Relaxed crystal structures

Sr3La2Sb4 (P63/mmc), relaxed in r2SCAN:
{"group": "P6_3/mmc", "cell": {"a": 5.529, "c": 26.772}, "sites": [["Sr", "2c", "1/3", "2/3", 0.25], ["Sr", "4f", "1/3", "2/3", 0.5423], ["La", "4e", 0, 0, 0.1338], ["Sb", "2a", 0, 0, 0], ["Sb", "2b", 0, 0, 0.25], ["Sb", "4f", "1/3", "2/3", 0.1154]]}

Sr3La2Sb4 (R3), relaxed in r2SCAN:
{"group": "R3", "cell": {"a": 13.883, "c": 17.31}, "sites": [["Sr", "3a", 0, 0, 0.32], ["Sr", "3a", 0, 0, 0.5714], ["Sr", "3a", 0, 0, 0.8231], ["La", "9b", 0.8033, 0.0628, 0.1366], ["Sr", "9b", 0.7865, 0.0721, 0.6457], ["La", "9b", 0.6205, 0.7434, 0.5616], ["Sr", "9b", 0.2832, 0.0708, 0.3925], ["Sb", "9b", 0.1733, 0.9582, 0.2117], ["Sb", "9b", 0.1698, 0.2162, 0.9492], ["Sb", "9b", 0.1684, 0.9505, 0.7114], ["Sb", "9b", 0.1705, 0.2135, 0.4619]]}

Sr3La2Sb4 (P41212), relaxed in r2SCAN:
{"group": "P4_12_12", "cell": {"a": 8.914, "c": 15.944}, "sites": [["Sr", "4a", 0.1472, 0.1472, 0], ["Sr", "8b", 0.3178, 0.0314, 0.776], ["La", "8b", 0.211, -0.0007, 0.3789], ["Sb", "8b", 0.2932, -0.0051, 0.1762], ["Sb", "8b", 0.4015, 0.31, 0.3405]]}

Sr3La2Sb4 (P41212), relaxed in r2SCAN:
{"group": "P4_12_12", "cell": {"a": 8.987, "c": 15.668}, "sites": [["Sr", "4a", 0.1568, 0.1568, 0], ["La", "8b", 0.3246, 0.0487, 0.7653], ["Sr", "8b", 0.1953, -0.0049, 0.3827], ["Sb", "8b", 0.3092, 0.0006, 0.1754], ["Sb", "8b", 0.3657, 0.3285, 0.3538]]}

Sr3La2Sb4 (P21/c), relaxed in r2SCAN:
{"group": "P2_1/c", "cell": {"a": 8.962, "b": 8.879, "c": 8.81, "beta": 115.32}, "sites": [["Sr", "2a", 0, 0, 0], ["Sr", "4e", 0.6987, 0.8275, 0.5525], ["La", "4e", 0.7464, 0.3574, 0.7409], ["Sb", "4e", -0.001, 0.1517, 0.649], ["Sb", "4e", 0.5886, 0.0467, 0.8212]]}

Sr3La2Sb4 (Pnma), relaxed in r2SCAN:
{"group": "Pnma", "cell": {"a": 8.797, "b": 16.258, "c": 8.857}, "sites": [["Sr", "4c", 0.2743, 0.25, -0.0056], ["Sr", "8d", 0.9544, 0.1061, 0.834], ["La", "8d", 0.1227, 0.1189, 0.3546], ["Sb", "4c", 0.9263, 0.25, 0.1554], ["Sb", "4c", 0.1341, 0.25, 0.6454], ["Sb", "8d", 0.2777, 0.0457, 0.0416]]}

Sr3La2Sb4 (P41), relaxed in r2SCAN:
{"group": "P4_1", "cell": {"a": 8.973, "c": 15.836}, "sites": [["La", "4a", 0.1515, 0.6503, 0], ["Sr", "4a", 0.3077, 0.5456, 0.7668], ["Sr", "4a", 0.0299, 0.8273, 0.2286], ["La", "4a", 0.2097, 0.5046, 0.3793], ["Sr", "4a", 0.9988, 0.7078, 0.6175], ["Sb", "4a", 0.3041, 0.495, 0.1745], ["Sb", "4a", 0.9904, 0.79, 0.826], ["Sb", "4a", 0.3809, 0.8226, 0.3378], ["Sb", "4a", 0.3254, 0.891, 0.6563]]}

Sr3La2Sb4 (P212121), relaxed in r2SCAN:
{"group": "P2_12_12_1", "cell": {"a": 8.798, "b": 16.427, "c": 8.823}, "sites": [["La", "4a", 0.2615, 0.2491, 0.747], ["Sr", "4a", 0.9224, 0.1082, 0.5928], ["Sr", "4a", 0.9338, 0.3901, 0.5871], ["La", "4a", 0.1092, 0.1172, 0.1021], ["Sr", "4a", 0.1073, 0.386, 0.0983], ["Sb", "4a", 0.9142, 0.2499, 0.903], ["Sb", "4a", 0.1147, 0.2463, 0.3994], ["Sb", "4a", 0.2572, 0.0496, 0.7694], ["Sb", "4a", 0.272, 0.4455, 0.7664]]}

Sr3La2Sb4 (P21), relaxed in r2SCAN:
{"group": "P2_1", "cell": {"a": 9.193, "b": 8.824, "c": 8.804, "beta": 116.73}, "sites": [["La", "2a", -0.0018, 0, 0.7525], ["La", "2a", 0.7362, 0.3539, 0.4729], ["Sr", "2a", 0.2685, 0.6519, 0.0306], ["Sr", "2a", 0.7133, 0.8422, 0.2749], ["Sr", "2a", 0.2831, 0.1649, 0.2112], ["Sb", "2a", 0.0034, 0.1533, 0.4065], ["Sb", "2a", 0.0034, 0.8511, 0.1055], ["Sb", "2a", 0.5991, 0.0208, 0.554], ["Sb", "2a", 0.3915, 0.9833, 0.9243]]}

Sr3La2Sb4 (Pc), relaxed in r2SCAN:
{"group": "Pc", "cell": {"a": 9.202, "b": 8.831, "c": 8.799, "beta": 116.73}, "sites": [["Sr", "2a", 0, 0.0882, 0], ["Sr", "2a", 0.4308, 0.4106, 0.063], ["Sr", "2a", 0.4457, 0.101, 0.7525], ["La", "2a", 0.7085, 0.2449, 0.5309], ["La", "2a", 0.9788, 0.3989, 0.3107], ["Sb", "2a", 0.1043, 0.2747, 0.714], ["Sb", "2a", 0.3125, 0.2382, 0.343], ["Sb", "2a", 0.7198, 0.1024, 0.186], ["Sb", "2a", 0.7185, 0.4048, 0.8852]]}

Sr3La2Sb4 (Pc), relaxed in HSE06:
{"group": "Pc", "cell": {"a": 9.169, "b": 8.803, "c": 8.767, "beta": 116.5}, "sites": [["Sr", "2a", 0, 0.087, 0], ["Sr", "2a", 0.4284, 0.412, 0.0651], ["Sr", "2a", 0.4448, 0.101, 0.7546], ["La", "2a", 0.7072, 0.245, 0.5319], ["La", "2a", 0.9767, 0.3991, 0.3107], ["Sb", "2a", 0.1026, 0.2763, 0.7134], ["Sb", "2a", 0.3112, 0.2371, 0.3454], ["Sb", "2a", 0.7191, 0.1031, 0.1866], ["Sb", "2a", 0.717, 0.4041, 0.8871]]}

Sr3La2Sb4 (P41212), relaxed in HSE06:
{"group": "P4_12_12", "cell": {"a": 8.886, "c": 15.921}, "sites": [["Sr", "4a", 0.1476, 0.1476, 0], ["Sr", "8b", 0.3184, 0.0308, 0.7764], ["La", "8b", 0.21, -0.0006, 0.3789], ["Sb", "8b", 0.293, -0.0043, 0.1766], ["Sb", "8b", 0.402, 0.3089, 0.3399]]}
